Relaxed structures: Pm-3m TbHg(110) on R-3m Sr3P2O8(01-12)

2 cells of TbHg(110) on 1 of Sr3P2O8(01-12), with [1-10] along [2-1-10]; the film is strained by +2.6% and −1.6% in the plane and +0.2% along its normal. The learned potential PET-MAD placed the film on the substrate, for up to three pairs of terminations. DFT then relaxed up to 6 Å on each side of the interface, with the rest of the substrate held and the rest of the film rigid, and the same atoms of each slab alone.

The interface (10 Hg, 40 O, 10 P, 15 Sr and 10 Tb atoms), relaxed in r2SCAN+rVV10:
85
Lattice="5.3633 0 0 0 7.2728 0 0 0 48" pbc="T T F"
O 2.682 3.683 7.292
Sr 5.362 3.048 7.779
O 2.69 6.2 7.9
P 2.684 4.766 8.383
O 1.377 1.553 9.226
O 3.987 1.552 9.227
O 1.408 4.544 9.296
O 3.957 4.541 9.299
Sr 0.002 6.704 9.401
P 2.681 1.377 10.034
O 2.682 7.269 10.716
Sr 0.001 2.969 11.074
O 2.68 2.47 11.151
O 5.363 5.542 11.614
Sr 2.683 5.032 11.685
O 0 0.746 12.041
P 0 6.643 12.706
O 1.258 3.477 13.394
O 4.105 3.477 13.394
Sr 2.682 1.34 13.491
O 1.258 6.476 13.588
O 4.105 6.476 13.588
P 0 3.31 14.275
O 0 1.927 14.926
Sr 2.682 4.933 15.222
O 0 4.404 15.365
O 2.682 0.253 15.819
Sr 0 6.997 15.962
O 2.682 2.731 16.258
P 2.682 1.348 16.909
O 1.424 5.454 17.596
O 3.939 5.454 17.596
Sr 0 3.318 17.693
O 1.424 1.181 17.79
O 3.939 1.181 17.79
P 2.682 5.287 18.477
O 2.682 3.904 19.128
Sr 0 6.911 19.425
O 2.682 6.382 19.568
O 0 2.231 20.021
Sr 2.682 1.702 20.165
O 0 4.709 20.461
P 0 3.325 21.112
O 1.258 0.159 21.799
O 4.105 0.159 21.799
Sr 2.682 5.295 21.896
O 1.258 3.158 21.993
O 4.105 3.158 21.993
P 0 7.256 22.681
O 5.363 5.863 23.31
Sr 2.682 1.592 23.654
O 5.363 1.063 23.797
O 2.682 4.175 24.202
Sr 0 3.678 24.32
O 2.676 6.671 24.672
P 2.68 5.272 25.311
O 1.416 2.076 26.089
O 3.936 2.063 26.102
O 1.384 5.087 26.118
O 3.977 5.092 26.118
Sr 0.007 7.192 26.118
P 2.671 1.916 26.973
O 2.656 0.52 27.625
Sr 5.354 3.691 27.651
O 2.671 3.021 28.061
Tb 2.663 7.253 29.82
Hg 5.347 5.6 30.223
Hg 5.346 1.698 30.328
Tb 2.667 3.621 30.253
Hg 2.658 1.684 32.619
Hg 2.656 5.542 32.688
Tb 5.343 3.631 32.758
Tb 5.34 7.258 32.842
Hg 5.343 1.816 35.365
Tb 2.662 3.634 35.365
Hg 5.343 5.452 35.365
Tb 2.662 7.27 35.365
Hg 2.664 1.821 37.99
Tb 5.341 3.634 37.977
Hg 2.664 5.458 37.99
Tb 5.341 7.27 37.977
Hg 5.338 1.82 40.615
Tb 2.662 3.633 40.553
Hg 5.338 5.457 40.615
Tb 2.662 7.27 40.553

The strained slab of Pm-3m TbHg(110) alone (10 Hg and 10 Tb atoms), relaxed in r2SCAN+rVV10:
20
Lattice="5.3633 0 0 0 7.2728 0 0 0 24" pbc="T T F"
Tb 2.644 0.008 6.855
Hg 5.325 1.825 6.86
Tb 2.644 3.644 6.855
Hg 5.325 5.462 6.86
Tb 5.326 0.005 9.392
Hg 2.646 1.827 9.379
Tb 5.326 3.642 9.392
Hg 2.646 5.463 9.379
Tb 2.643 0.007 12
Hg 5.324 1.825 12
Tb 2.643 3.643 12
Hg 5.324 5.461 12
Tb 5.322 0.007 14.612
Hg 2.645 1.831 14.624
Tb 5.322 3.643 14.612
Hg 2.645 5.467 14.624
Tb 2.644 0.006 17.188
Tb 2.644 3.643 17.188
Hg 5.319 1.83 17.25
Hg 5.319 5.466 17.25
